Relaxed surfaces of V3O5 (P2/c)

Miller indices refer to the conventional cell with roughly a = 9.9 Å, b = 5.0 Å, c = 7.0 Å, beta = 109.5°. A slab's termination, or an adsorbate's site, needn't be the most stable one. Unless it was free, the lattice is the bulk crystal's, which may come from another functional.

A (001) slab with H2O added as an adsorbate (H2O81V48, net moment 80 μB), relaxed in r2SCAN+U with the first 34 atoms held:
131
Lattice="9.8623 0 0 0 10.1667 0 0 0 27.7114" pbc="T T F"
O 5.301 8.577 6.187
O 0.368 9.176 6.198
O 1.244 1.725 6.789
O 6.171 5.886 6.825
O 6.504 0.712 6.939
O 1.583 6.893 6.919
V 9.515 7.646 7.135
V 4.589 10.126 7.13
O 2.728 4.317 7.248
O 7.652 3.295 7.259
V 9.343 2.451 7.385
V 4.415 5.161 7.423
O 2.842 9.417 7.436
O 4.231 1.849 7.51
O 9.172 5.76 7.484
V 5.88 7.648 7.478
O 7.756 8.35 7.466
V 0.962 10.141 7.469
V 6.046 2.406 7.864
V 1.121 5.199 7.861
O 9.088 0.698 7.96
O 4.158 6.919 7.988
V 2.476 2.525 8.111
V 7.411 5.079 8.136
V 2.483 7.733 8.204
V 7.434 10.025 8.219
O 0.557 3.39 8.603
O 5.513 4.221 8.633
O 0.583 8.467 8.633
O 5.533 9.293 8.653
O 1.669 0.959 9.27
O 6.572 6.6 9.344
O 6.57 1.521 9.418
O 1.691 6.086 9.395
O 2.72 3.347 10.007
O 7.693 4.326 10.018
O 2.698 8.436 10.059
O 7.664 9.422 10.056
V 0.794 2.51 10.372
V 5.698 5.125 10.398
V 0.775 7.64 10.43
V 5.666 10.15 10.43
O 4.145 0.775 10.707
O 8.974 1.753 10.81
O 4.147 5.826 10.766
O 8.971 6.828 10.78
V 2.245 0.034 10.896
V 7.182 7.628 10.917
V 7.195 2.572 11.008
V 2.288 5.052 11.015
O 5.421 3.373 11.168
O 0.399 4.327 11.191
O 5.403 8.437 11.189
O 0.373 9.442 11.204
V 3.754 2.583 11.53
V 8.731 5.065 11.517
V 8.71 0.008 11.554
V 3.736 7.645 11.578
O 6.697 0.775 11.897
O 1.827 1.735 11.852
O 6.724 5.874 11.854
O 1.815 6.824 11.893
O 7.785 3.607 12.601
O 2.845 4.146 12.64
O 7.77 8.69 12.59
O 2.854 9.232 12.584
O 8.843 0.78 13.342
O 3.891 1.745 13.335
O 8.857 5.864 13.311
O 3.876 6.839 13.393
V 6.834 5.096 13.635
V 1.966 2.561 13.657
V 1.951 7.669 13.699
V 6.826 10.151 13.686
O 0.298 3.352 14.017
O 5.309 4.371 14.009
O 0.273 8.457 14.035
O 5.304 9.413 14.062
V 8.358 7.657 14.195
V 3.413 10.14 14.205
V 8.384 2.54 14.273
V 3.442 5.129 14.313
O 6.59 1.747 14.418
O 6.583 6.838 14.386
O 1.546 0.745 14.464
O 1.539 5.859 14.512
V 9.856 0.032 14.807
V 4.931 2.567 14.8
V 0.015 5.065 14.781
V 4.925 7.602 14.909
O 7.881 4.322 15.095
O 2.992 3.356 15.161
O 2.978 8.451 15.223
O 7.87 9.41 15.18
O 3.997 1.016 15.827
O 8.982 6.622 15.803
O 8.99 1.521 15.868
O 3.976 6.058 15.958
O 5.092 3.404 16.589
O 0.125 4.209 16.557
O 0.169 9.261 16.581
O 5.125 8.432 16.706
V 8.039 4.889 16.923
V 3.2 2.637 17.008
V 8.121 10.139 17.049
V 3.217 7.641 17.115
O 1.526 1.83 17.25
O 6.393 5.845 17.166
V 4.607 0.093 17.332
V 9.46 7.469 17.374
O 6.408 0.687 17.675
V 9.637 2.551 17.734
V 4.68 5.07 17.684
O 1.382 7.013 17.68
V 1.271 0.069 17.776
O 7.761 3.211 17.789
O 2.822 4.333 17.752
O 7.908 8.324 17.915
V 1.061 5.069 18.049
O 2.962 9.415 17.973
V 6 2.58 18.146
V 6.156 7.406 18.11
O 4.127 1.811 18.302
O 9.034 5.88 18.287
O 9.372 0.785 18.37
O 4.324 6.792 18.482
O 0.364 3.543 18.996
O 5.355 4.21 19.033
H 7.789 6.154 19.572
O 6.882 6.425 19.843
H 6.371 5.591 19.895

A (001) slab with H2O added as an adsorbate (H2O81V48, net moment 80 μB), relaxed in r2SCAN+U with the first 34 atoms held:
131
Lattice="9.8623 0 0 0 10.1667 0 0 0 27.7114" pbc="T T F"
O 5.301 8.577 6.187
O 0.368 9.176 6.198
O 1.244 1.725 6.789
O 6.171 5.886 6.825
O 6.504 0.712 6.939
O 1.583 6.893 6.919
V 9.515 7.646 7.135
V 4.589 10.126 7.13
O 2.728 4.317 7.248
O 7.652 3.295 7.259
V 9.343 2.451 7.385
V 4.415 5.161 7.423
O 2.842 9.417 7.436
O 4.231 1.849 7.51
O 9.172 5.76 7.484
V 5.88 7.648 7.478
O 7.756 8.35 7.466
V 0.962 10.141 7.469
V 6.046 2.406 7.864
V 1.121 5.199 7.861
O 9.088 0.698 7.96
O 4.158 6.919 7.988
V 2.476 2.525 8.111
V 7.411 5.079 8.136
V 2.483 7.733 8.204
V 7.434 10.025 8.219
O 0.557 3.39 8.603
O 5.513 4.221 8.633
O 0.583 8.467 8.633
O 5.533 9.293 8.653
O 1.669 0.959 9.27
O 6.572 6.6 9.344
O 6.57 1.521 9.418
O 1.691 6.086 9.395
O 2.721 3.345 10.002
O 7.69 4.323 10.024
O 2.695 8.436 10.051
O 7.665 9.421 10.062
V 0.79 2.509 10.368
V 5.701 5.122 10.402
V 0.765 7.64 10.426
V 5.672 10.148 10.432
O 4.148 0.768 10.709
O 8.977 1.751 10.825
O 4.146 5.824 10.754
O 8.969 6.82 10.784
V 2.241 0.031 10.892
V 7.183 7.625 10.922
V 7.195 2.566 11.016
V 2.289 5.048 11.006
O 5.422 3.369 11.17
O 0.398 4.323 11.191
O 5.405 8.432 11.188
O 0.369 9.436 11.213
V 3.754 2.578 11.525
V 8.727 5.058 11.523
V 8.709 0.01 11.578
V 3.733 7.646 11.554
O 1.825 1.729 11.841
O 6.706 0.768 11.905
O 6.722 5.869 11.867
O 1.806 6.824 11.883
O 7.78 3.597 12.619
O 2.841 4.143 12.622
O 7.778 8.676 12.605
O 2.845 9.227 12.573
O 3.886 1.738 13.337
O 8.857 5.85 13.318
O 8.836 0.765 13.378
O 3.875 6.828 13.353
V 1.945 2.553 13.632
V 6.85 5.094 13.656
V 1.936 7.665 13.681
V 6.839 10.141 13.703
O 0.278 3.339 14.034
O 5.323 4.355 14.005
O 5.3 9.404 14.016
O 0.278 8.447 14.096
V 8.364 7.648 14.205
V 3.412 10.128 14.198
V 8.367 2.532 14.293
V 3.452 5.129 14.3
O 6.582 1.732 14.442
O 6.579 6.833 14.413
O 1.549 0.742 14.457
O 1.543 5.856 14.496
V 4.926 2.56 14.79
V 0.027 5.062 14.787
V 4.9 7.596 14.838
V 0.018 0.033 14.88
O 2.976 3.382 15.1
O 7.882 4.328 15.155
O 2.976 8.432 15.197
O 7.86 9.389 15.207
O 4.011 0.978 15.835
O 8.975 6.58 15.799
O 8.953 1.506 15.897
O 4.015 6.05 15.932
O 5.058 3.382 16.584
O 0.139 4.189 16.561
O 5.117 8.508 16.612
O 0.173 9.338 16.661
V 3.116 2.694 16.912
V 8.104 4.94 16.993
V 3.201 7.626 17.078
V 8.136 10.117 17.085
O 1.469 1.769 17.169
O 6.447 5.763 17.259
V 9.536 7.504 17.326
V 4.527 0.13 17.394
O 6.309 0.588 17.696
V 9.616 2.527 17.674
O 7.75 3.249 17.727
O 1.474 6.918 17.679
O 2.816 4.376 17.813
V 4.688 5.044 17.755
V 6.199 7.52 17.804
O 2.974 9.438 17.943
O 7.89 8.352 17.957
V 1.223 0.188 18.083
V 5.977 2.525 18.071
V 1.062 5.02 18.118
O 4.095 1.711 18.313
O 9.045 5.787 18.271
O 4.437 6.815 18.403
O 9.264 0.8 18.452
O 0.4 3.397 19.018
O 5.291 4.055 19.016
H 2.861 1.409 19.559
O 1.949 1.15 19.826
H 1.457 1.991 19.895

A (001) slab with H2O added as an adsorbate (H2O81V48, net moment 80 μB), relaxed in r2SCAN+U with the first 34 atoms held:
131
Lattice="9.8623 0 0 0 10.1667 0 0 0 27.7114" pbc="T T F"
O 5.301 8.577 6.187
O 0.368 9.176 6.198
O 1.244 1.725 6.789
O 6.171 5.886 6.825
O 6.504 0.712 6.939
O 1.583 6.893 6.919
V 9.515 7.646 7.135
V 4.589 10.126 7.13
O 2.728 4.317 7.248
O 7.652 3.295 7.259
V 9.343 2.451 7.385
V 4.415 5.161 7.423
O 2.842 9.417 7.436
O 4.231 1.849 7.51
O 9.172 5.76 7.484
V 5.88 7.648 7.478
O 7.756 8.35 7.466
V 0.962 10.141 7.469
V 6.046 2.406 7.864
V 1.121 5.199 7.861
O 9.088 0.698 7.96
O 4.158 6.919 7.988
V 2.476 2.525 8.111
V 7.411 5.079 8.136
V 2.483 7.733 8.204
V 7.434 10.025 8.219
O 0.557 3.39 8.603
O 5.513 4.221 8.633
O 0.583 8.467 8.633
O 5.533 9.293 8.653
O 1.669 0.959 9.27
O 6.572 6.6 9.344
O 6.57 1.521 9.418
O 1.691 6.086 9.395
O 2.72 3.346 10.005
O 7.693 4.327 10.024
O 2.695 8.436 10.054
O 7.664 9.419 10.057
V 0.792 2.51 10.371
V 5.704 5.123 10.403
V 0.768 7.639 10.426
V 5.666 10.15 10.429
O 4.144 0.772 10.706
O 8.975 1.751 10.811
O 4.148 5.822 10.759
O 8.972 6.827 10.788
V 2.241 0.034 10.893
V 7.183 7.625 10.92
V 7.197 2.57 11.013
V 2.29 5.048 11.013
O 5.424 3.372 11.171
O 0.4 4.323 11.195
O 5.402 8.434 11.187
O 0.37 9.439 11.204
V 3.755 2.58 11.528
V 8.732 5.064 11.531
V 8.706 0.007 11.556
V 3.734 7.643 11.561
O 6.699 0.771 11.896
O 1.825 1.733 11.85
O 6.727 5.871 11.865
O 1.81 6.821 11.884
O 7.789 3.601 12.613
O 2.845 4.143 12.638
O 7.769 8.683 12.596
O 2.849 9.227 12.574
O 8.838 0.781 13.345
O 3.892 1.745 13.332
O 8.86 5.852 13.329
O 3.873 6.824 13.366
V 1.963 2.558 13.651
V 6.849 5.088 13.652
V 1.938 7.658 13.685
V 6.828 10.147 13.688
O 0.303 3.344 14.039
O 5.317 4.365 14.01
O 0.27 8.454 14.043
O 5.298 9.411 14.03
V 8.366 7.652 14.2
V 3.41 10.14 14.19
V 8.384 2.538 14.289
V 3.446 5.124 14.314
O 6.587 1.742 14.424
O 6.587 6.831 14.41
O 1.548 0.738 14.46
O 1.538 5.854 14.512
V 9.852 0.038 14.811
V 4.935 2.564 14.8
V 0.023 5.049 14.822
V 4.915 7.594 14.846
O 7.887 4.323 15.129
O 2.998 3.353 15.154
O 2.978 8.445 15.197
O 7.862 9.402 15.187
O 3.997 1.012 15.818
O 8.986 6.621 15.818
O 8.983 1.506 15.863
O 4.015 6.072 15.934
O 5.098 3.408 16.592
O 0.133 4.212 16.596
O 5.129 8.466 16.643
O 0.156 9.271 16.586
V 3.184 2.663 16.991
V 8.072 4.904 16.973
V 3.207 7.646 17.061
V 8.126 10.149 17.063
O 1.518 1.848 17.238
V 4.574 0.129 17.349
O 6.423 5.814 17.323
V 9.487 7.453 17.38
O 1.409 7.018 17.565
O 6.387 0.678 17.69
O 2.823 4.347 17.721
V 4.701 5.05 17.728
V 1.26 0.085 17.767
V 9.651 2.582 17.767
O 7.766 3.212 17.805
V 6.157 7.525 17.912
O 7.9 8.342 17.947
O 2.952 9.413 17.955
V 6.001 2.571 18.143
V 1.084 5.088 18.186
O 4.098 1.823 18.295
O 9.074 5.902 18.293
O 9.373 0.793 18.375
O 4.328 6.814 18.468
O 0.382 3.497 19.067
O 5.27 4.147 19.056
H 2.902 6.247 19.652
O 2.079 5.807 19.956
H 2.373 5.053 20.477

A (001) slab with H2O added as an adsorbate (H2O81V48, net moment 80 μB), relaxed in r2SCAN+U with the first 34 atoms held:
131
Lattice="9.8623 0 0 0 10.1667 0 0 0 27.7114" pbc="T T F"
O 5.301 8.577 6.187
O 0.368 9.176 6.198
O 1.244 1.725 6.789
O 6.171 5.886 6.825
O 6.504 0.712 6.939
O 1.583 6.893 6.919
V 9.515 7.646 7.135
V 4.589 10.126 7.13
O 2.728 4.317 7.248
O 7.652 3.295 7.259
V 9.343 2.451 7.385
V 4.415 5.161 7.423
O 2.842 9.417 7.436
O 4.231 1.849 7.51
O 9.172 5.76 7.484
V 5.88 7.648 7.478
O 7.756 8.35 7.466
V 0.962 10.141 7.469
V 6.046 2.406 7.864
V 1.121 5.199 7.861
O 9.088 0.698 7.96
O 4.158 6.919 7.988
V 2.476 2.525 8.111
V 7.411 5.079 8.136
V 2.483 7.733 8.204
V 7.434 10.025 8.219
O 0.557 3.39 8.603
O 5.513 4.221 8.633
O 0.583 8.467 8.633
O 5.533 9.293 8.653
O 1.669 0.959 9.27
O 6.572 6.6 9.344
O 6.57 1.521 9.418
O 1.691 6.086 9.395
O 2.722 3.347 10.009
O 7.694 4.327 10.019
O 2.695 8.439 10.059
O 7.664 9.418 10.054
V 0.797 2.51 10.371
V 5.697 5.124 10.399
V 0.769 7.642 10.426
V 5.663 10.151 10.427
O 4.144 0.773 10.711
O 8.975 1.755 10.8
O 4.145 5.825 10.759
O 8.97 6.829 10.784
V 2.244 0.034 10.91
V 7.181 7.628 10.917
V 7.195 2.571 11.004
V 2.289 5.049 11.013
O 5.421 3.372 11.169
O 0.399 4.326 11.194
O 5.401 8.436 11.188
O 0.37 9.44 11.205
V 8.708 0.014 11.548
V 3.754 2.58 11.537
V 8.731 5.066 11.521
V 3.732 7.649 11.568
O 6.699 0.771 11.887
O 1.825 1.739 11.857
O 6.723 5.872 11.857
O 1.808 6.821 11.884
O 7.787 3.61 12.602
O 2.843 4.142 12.641
O 7.769 8.686 12.594
O 2.85 9.232 12.598
O 8.849 0.799 13.325
O 3.891 1.735 13.341
O 8.86 5.86 13.323
O 3.868 6.81 13.369
V 6.819 5.075 13.633
V 1.963 2.566 13.666
V 1.941 7.666 13.68
V 6.822 10.144 13.676
O 0.299 3.371 14.044
O 5.305 4.338 14.002
O 0.265 8.45 14.038
O 5.301 9.401 14.035
V 8.353 7.652 14.198
V 3.43 10.161 14.247
V 8.381 2.552 14.273
V 3.447 5.098 14.319
O 6.597 1.74 14.402
O 6.575 6.822 14.391
O 1.561 0.749 14.467
O 1.55 5.857 14.525
V 0 0.046 14.779
V 4.936 2.526 14.824
V 0.02 5.091 14.794
V 4.907 7.579 14.839
O 7.84 4.326 15.121
O 3.009 3.332 15.172
O 2.969 8.431 15.197
O 7.875 9.425 15.16
O 9.01 1.547 15.846
O 8.944 6.597 15.83
O 4.02 0.984 15.895
O 4.024 6.042 15.935
O 0.167 9.319 16.549
O 5.117 3.412 16.59
O 0.111 4.27 16.6
O 5.123 8.431 16.609
V 8.045 4.945 16.923
V 8.134 0.045 17.005
V 3.27 2.6 17.027
V 3.142 7.629 17.051
O 1.551 1.894 17.251
V 9.477 7.566 17.343
O 6.461 6.002 17.443
V 4.686 0.015 17.526
O 6.461 0.811 17.506
V 1.285 0.13 17.726
V 4.695 5.115 17.742
O 1.407 6.926 17.689
V 9.657 2.599 17.754
O 7.788 3.291 17.801
O 2.868 4.307 17.757
O 7.823 8.429 17.886
V 6.095 7.675 18.016
O 2.891 9.396 17.951
V 6.032 2.59 18.111
V 1.169 5.035 18.077
O 4.169 1.767 18.346
O 9.389 0.829 18.355
O 9.057 5.873 18.44
O 4.266 6.802 18.41
O 0.391 3.548 19.043
O 5.329 4.176 19.011
O 5.429 9.066 19.197
H 8.636 5.87 19.303
H 4.656 8.77 19.692

A (001) slab with NH3 added as an adsorbate (H3NO80V48, net moment 80 μB), relaxed in r2SCAN+U with the first 34 atoms held:
132
Lattice="9.8623 0 0 0 10.1667 0 0 0 27.7114" pbc="T T F"
O 5.301 8.577 6.187
O 0.368 9.176 6.198
O 1.244 1.725 6.789
O 6.171 5.886 6.825
O 6.504 0.712 6.939
O 1.583 6.893 6.919
V 9.515 7.646 7.135
V 4.589 10.126 7.13
O 2.728 4.317 7.248
O 7.652 3.295 7.259
V 9.343 2.451 7.385
V 4.415 5.161 7.423
O 2.842 9.417 7.436
O 4.231 1.849 7.51
O 9.172 5.76 7.484
V 5.88 7.648 7.478
O 7.756 8.35 7.466
V 0.962 10.141 7.469
V 6.046 2.406 7.864
V 1.121 5.199 7.861
O 9.088 0.698 7.96
O 4.158 6.919 7.988
V 2.476 2.525 8.111
V 7.411 5.079 8.136
V 2.483 7.733 8.204
V 7.434 10.025 8.219
O 0.557 3.39 8.603
O 5.513 4.221 8.633
O 0.583 8.467 8.633
O 5.533 9.293 8.653
O 1.669 0.959 9.27
O 6.572 6.6 9.344
O 6.57 1.521 9.418
O 1.691 6.086 9.395
O 2.721 3.344 10.007
O 7.691 4.326 10.022
O 2.697 8.432 10.057
O 7.663 9.421 10.057
V 0.795 2.51 10.374
V 5.702 5.122 10.401
V 0.773 7.637 10.43
V 5.667 10.148 10.43
O 4.144 0.769 10.709
O 8.975 1.752 10.811
O 4.147 5.819 10.76
O 8.971 6.826 10.785
V 2.24 0.035 10.882
V 7.183 7.627 10.917
V 7.195 2.57 11.013
V 2.29 5.047 11.015
O 5.421 3.37 11.171
O 0.399 4.325 11.194
O 5.402 8.434 11.189
O 0.37 9.439 11.203
V 3.755 2.579 11.534
V 8.73 5.062 11.526
V 8.708 0.009 11.556
V 3.739 7.635 11.571
O 6.698 0.77 11.899
O 1.83 1.729 11.852
O 6.723 5.877 11.861
O 1.814 6.819 11.893
O 7.785 3.605 12.605
O 2.845 4.143 12.637
O 7.768 8.682 12.594
O 2.851 9.22 12.566
O 8.841 0.78 13.342
O 3.897 1.743 13.346
O 8.854 5.858 13.319
O 3.884 6.827 13.381
V 6.837 5.1 13.646
V 1.966 2.561 13.658
V 1.949 7.655 13.698
V 6.827 10.142 13.69
O 0.296 3.347 14.03
O 5.311 4.367 14.017
O 0.276 8.45 14.044
O 5.303 9.394 14.062
V 8.362 7.652 14.195
V 3.411 10.112 14.155
V 8.379 2.538 14.282
V 3.439 5.13 14.32
O 6.586 1.742 14.424
O 6.579 6.832 14.421
O 1.563 0.737 14.459
O 1.532 5.854 14.516
V 0.005 0.038 14.807
V 4.941 2.58 14.809
V 0.008 5.055 14.804
V 4.911 7.588 14.922
O 2.994 3.367 15.148
O 7.873 4.322 15.11
O 3 8.446 15.208
O 7.87 9.4 15.174
O 4.045 0.969 15.81
O 8.975 6.612 15.805
O 8.987 1.507 15.859
O 3.994 6.079 15.941
O 5.08 3.381 16.612
O 0.11 4.2 16.579
O 0.18 9.272 16.573
O 5.125 8.483 16.806
V 8.025 4.908 16.95
V 3.151 2.628 16.986
V 8.13 10.138 17.043
V 3.221 7.637 17.135
V 4.56 0.163 17.291
O 1.489 1.801 17.305
O 6.368 5.83 17.325
V 9.471 7.457 17.37
O 6.377 0.649 17.635
O 1.378 7.021 17.679
V 1.225 0.051 17.822
V 9.617 2.557 17.764
O 7.742 3.209 17.793
O 2.782 4.351 17.787
V 4.634 5.01 17.779
O 7.978 8.352 17.926
O 2.958 9.423 17.931
V 1.039 5.062 18.088
V 6.173 7.457 18.095
V 5.994 2.543 18.153
O 4.189 1.7 18.338
O 9.036 5.891 18.298
O 9.322 0.777 18.395
O 4.268 6.74 18.455
O 0.338 3.521 19.041
O 5.294 4.132 19.09
H 7.662 6.397 19.87
N 6.736 6.793 20.051
H 6.119 6.025 20.308
H 6.814 7.432 20.833

A (001) slab with NH3 added as an adsorbate (H3NO80V48, net moment 80 μB), relaxed in r2SCAN+U with the first 34 atoms held:
132
Lattice="9.8623 0 0 0 10.1667 0 0 0 27.7114" pbc="T T F"
O 5.301 8.577 6.187
O 0.368 9.176 6.198
O 1.244 1.725 6.789
O 6.171 5.886 6.825
O 6.504 0.712 6.939
O 1.583 6.893 6.919
V 9.515 7.646 7.135
V 4.589 10.126 7.13
O 2.728 4.317 7.248
O 7.652 3.295 7.259
V 9.343 2.451 7.385
V 4.415 5.161 7.423
O 2.842 9.417 7.436
O 4.231 1.849 7.51
O 9.172 5.76 7.484
V 5.88 7.648 7.478
O 7.756 8.35 7.466
V 0.962 10.141 7.469
V 6.046 2.406 7.864
V 1.121 5.199 7.861
O 9.088 0.698 7.96
O 4.158 6.919 7.988
V 2.476 2.525 8.111
V 7.411 5.079 8.136
V 2.483 7.733 8.204
V 7.434 10.025 8.219
O 0.557 3.39 8.603
O 5.513 4.221 8.633
O 0.583 8.467 8.633
O 5.533 9.293 8.653
O 1.669 0.959 9.27
O 6.572 6.6 9.344
O 6.57 1.521 9.418
O 1.691 6.086 9.395
O 2.721 3.343 10.007
O 7.691 4.325 10.021
O 2.697 8.431 10.057
O 7.663 9.42 10.056
V 0.795 2.509 10.374
V 5.702 5.121 10.401
V 0.773 7.637 10.43
V 5.667 10.147 10.43
O 4.144 0.769 10.708
O 8.975 1.751 10.81
O 4.147 5.819 10.76
O 8.972 6.825 10.784
V 2.24 0.034 10.882
V 7.183 7.625 10.917
V 7.195 2.569 11.012
V 2.29 5.046 11.014
O 5.422 3.369 11.171
O 0.4 4.324 11.193
O 5.403 8.433 11.189
O 0.371 9.439 11.203
V 3.755 2.578 11.532
V 8.73 5.061 11.524
V 8.708 0.008 11.556
V 3.74 7.634 11.571
O 6.698 0.768 11.899
O 1.83 1.728 11.851
O 6.724 5.875 11.859
O 1.815 6.818 11.893
O 7.786 3.603 12.604
O 2.846 4.141 12.636
O 7.769 8.681 12.592
O 2.852 9.219 12.567
O 8.843 0.777 13.341
O 3.897 1.739 13.343
O 8.855 5.856 13.317
O 3.885 6.826 13.382
V 6.837 5.097 13.644
V 1.967 2.558 13.657
V 1.951 7.654 13.699
V 6.827 10.139 13.689
O 0.297 3.345 14.027
O 5.312 4.363 14.014
O 0.277 8.447 14.042
O 5.305 9.392 14.063
V 8.362 7.649 14.194
V 3.411 10.11 14.158
V 8.381 2.535 14.279
V 3.441 5.126 14.318
O 6.589 1.739 14.423
O 6.58 6.829 14.418
O 1.563 0.735 14.459
O 1.534 5.851 14.515
V 0.005 0.034 14.806
V 4.941 2.574 14.804
V 0.009 5.054 14.8
V 4.913 7.585 14.922
O 2.997 3.361 15.147
O 7.873 4.318 15.106
O 3 8.443 15.21
O 7.871 9.398 15.174
O 4.042 0.968 15.809
O 8.976 6.609 15.802
O 8.988 1.505 15.86
O 3.994 6.071 15.941
O 5.084 3.374 16.606
O 0.112 4.194 16.573
O 0.18 9.266 16.572
O 5.127 8.475 16.802
V 8.026 4.901 16.945
V 3.159 2.616 16.985
V 8.13 10.131 17.043
V 3.22 7.631 17.134
V 4.561 0.154 17.293
O 1.493 1.794 17.301
O 6.369 5.829 17.306
V 9.47 7.452 17.369
O 6.377 0.645 17.638
O 1.379 7.014 17.68
V 1.228 0.045 17.82
V 9.62 2.548 17.756
O 7.745 3.204 17.792
O 2.786 4.34 17.778
V 4.633 5.006 17.764
O 7.979 8.344 17.926
O 2.959 9.418 17.936
V 5.997 2.539 18.149
V 1.042 5.055 18.08
V 6.17 7.443 18.1
O 4.187 1.707 18.338
O 9.038 5.882 18.292
O 9.325 0.773 18.392
O 4.269 6.731 18.452
O 0.343 3.517 19.032
O 5.303 4.137 19.078
H 7.689 6.364 19.853
N 6.744 6.714 20.032
H 6.152 5.905 20.222
H 6.773 7.301 20.856

A (001) slab with NH3 added as an adsorbate (H3NO80V48, net moment 80 μB), relaxed in r2SCAN+U with the first 34 atoms held:
132
Lattice="9.8623 0 0 0 10.1667 0 0 0 27.7114" pbc="T T F"
O 5.301 8.577 6.187
O 0.368 9.176 6.198
O 1.244 1.725 6.789
O 6.171 5.886 6.825
O 6.504 0.712 6.939
O 1.583 6.893 6.919
V 9.515 7.646 7.135
V 4.589 10.126 7.13
O 2.728 4.317 7.248
O 7.652 3.295 7.259
V 9.343 2.451 7.385
V 4.415 5.161 7.423
O 2.842 9.417 7.436
O 4.231 1.849 7.51
O 9.172 5.76 7.484
V 5.88 7.648 7.478
O 7.756 8.35 7.466
V 0.962 10.141 7.469
V 6.046 2.406 7.864
V 1.121 5.199 7.861
O 9.088 0.698 7.96
O 4.158 6.919 7.988
V 2.476 2.525 8.111
V 7.411 5.079 8.136
V 2.483 7.733 8.204
V 7.434 10.025 8.219
O 0.557 3.39 8.603
O 5.513 4.221 8.633
O 0.583 8.467 8.633
O 5.533 9.293 8.653
O 1.669 0.959 9.27
O 6.572 6.6 9.344
O 6.57 1.521 9.418
O 1.691 6.086 9.395
O 2.721 3.344 10.003
O 7.69 4.324 10.024
O 2.695 8.436 10.053
O 7.665 9.421 10.061
V 0.792 2.509 10.37
V 5.701 5.122 10.402
V 0.766 7.64 10.427
V 5.672 10.149 10.433
O 4.148 0.768 10.71
O 8.977 1.753 10.821
O 4.146 5.823 10.754
O 8.969 6.821 10.784
V 2.241 0.033 10.891
V 7.183 7.625 10.922
V 7.195 2.568 11.015
V 2.289 5.048 11.008
O 5.421 3.37 11.171
O 0.398 4.324 11.191
O 5.405 8.433 11.189
O 0.37 9.437 11.21
V 3.755 2.578 11.528
V 8.729 5.059 11.523
V 8.709 0.011 11.573
V 3.734 7.644 11.555
O 1.826 1.728 11.844
O 6.706 0.77 11.905
O 6.722 5.87 11.867
O 1.807 6.825 11.883
O 7.782 3.6 12.617
O 2.843 4.142 12.625
O 7.782 8.68 12.601
O 2.847 9.227 12.574
O 3.889 1.738 13.339
O 8.859 5.85 13.316
O 8.843 0.773 13.37
O 3.875 6.825 13.355
V 1.951 2.555 13.639
V 6.85 5.093 13.654
V 1.938 7.666 13.682
V 6.843 10.145 13.703
O 0.284 3.343 14.03
O 5.324 4.355 14.009
O 5.307 9.401 14.015
O 0.284 8.453 14.089
V 8.37 7.651 14.2
V 3.419 10.124 14.194
V 8.37 2.536 14.291
V 3.447 5.122 14.308
O 6.582 1.738 14.444
O 6.583 6.835 14.41
O 1.564 0.744 14.467
O 1.545 5.859 14.496
V 4.924 2.563 14.797
V 0.029 5.061 14.787
V 4.903 7.592 14.832
V 0.021 0.046 14.865
O 2.974 3.375 15.116
O 7.886 4.331 15.154
O 2.979 8.431 15.201
O 7.879 9.393 15.205
O 4.032 0.971 15.828
O 8.981 6.588 15.793
O 8.972 1.51 15.884
O 4.017 6.05 15.931
O 5.057 3.38 16.585
O 0.146 4.195 16.561
O 5.124 8.504 16.607
O 0.213 9.333 16.655
V 3.1 2.659 16.941
V 8.103 4.93 16.991
V 3.216 7.618 17.081
V 8.148 10.138 17.083
O 6.446 5.753 17.244
O 1.476 1.761 17.269
V 9.524 7.488 17.33
V 4.549 0.138 17.381
O 6.337 0.597 17.667
V 9.641 2.542 17.703
O 7.747 3.249 17.725
O 1.471 6.939 17.701
O 2.817 4.372 17.818
V 4.69 5.029 17.753
V 6.209 7.511 17.788
O 7.899 8.358 17.951
O 3.018 9.42 17.963
V 1.22 0.047 18.059
V 5.986 2.526 18.063
V 1.071 5.027 18.114
O 4.122 1.698 18.313
O 9.033 5.789 18.269
O 9.26 0.813 18.429
O 4.449 6.809 18.402
O 0.372 3.443 19.038
O 5.301 4.057 19.023
H 2.742 1.243 19.802
N 1.786 0.919 19.965
H 1.208 1.746 20.117
H 1.778 0.353 20.805
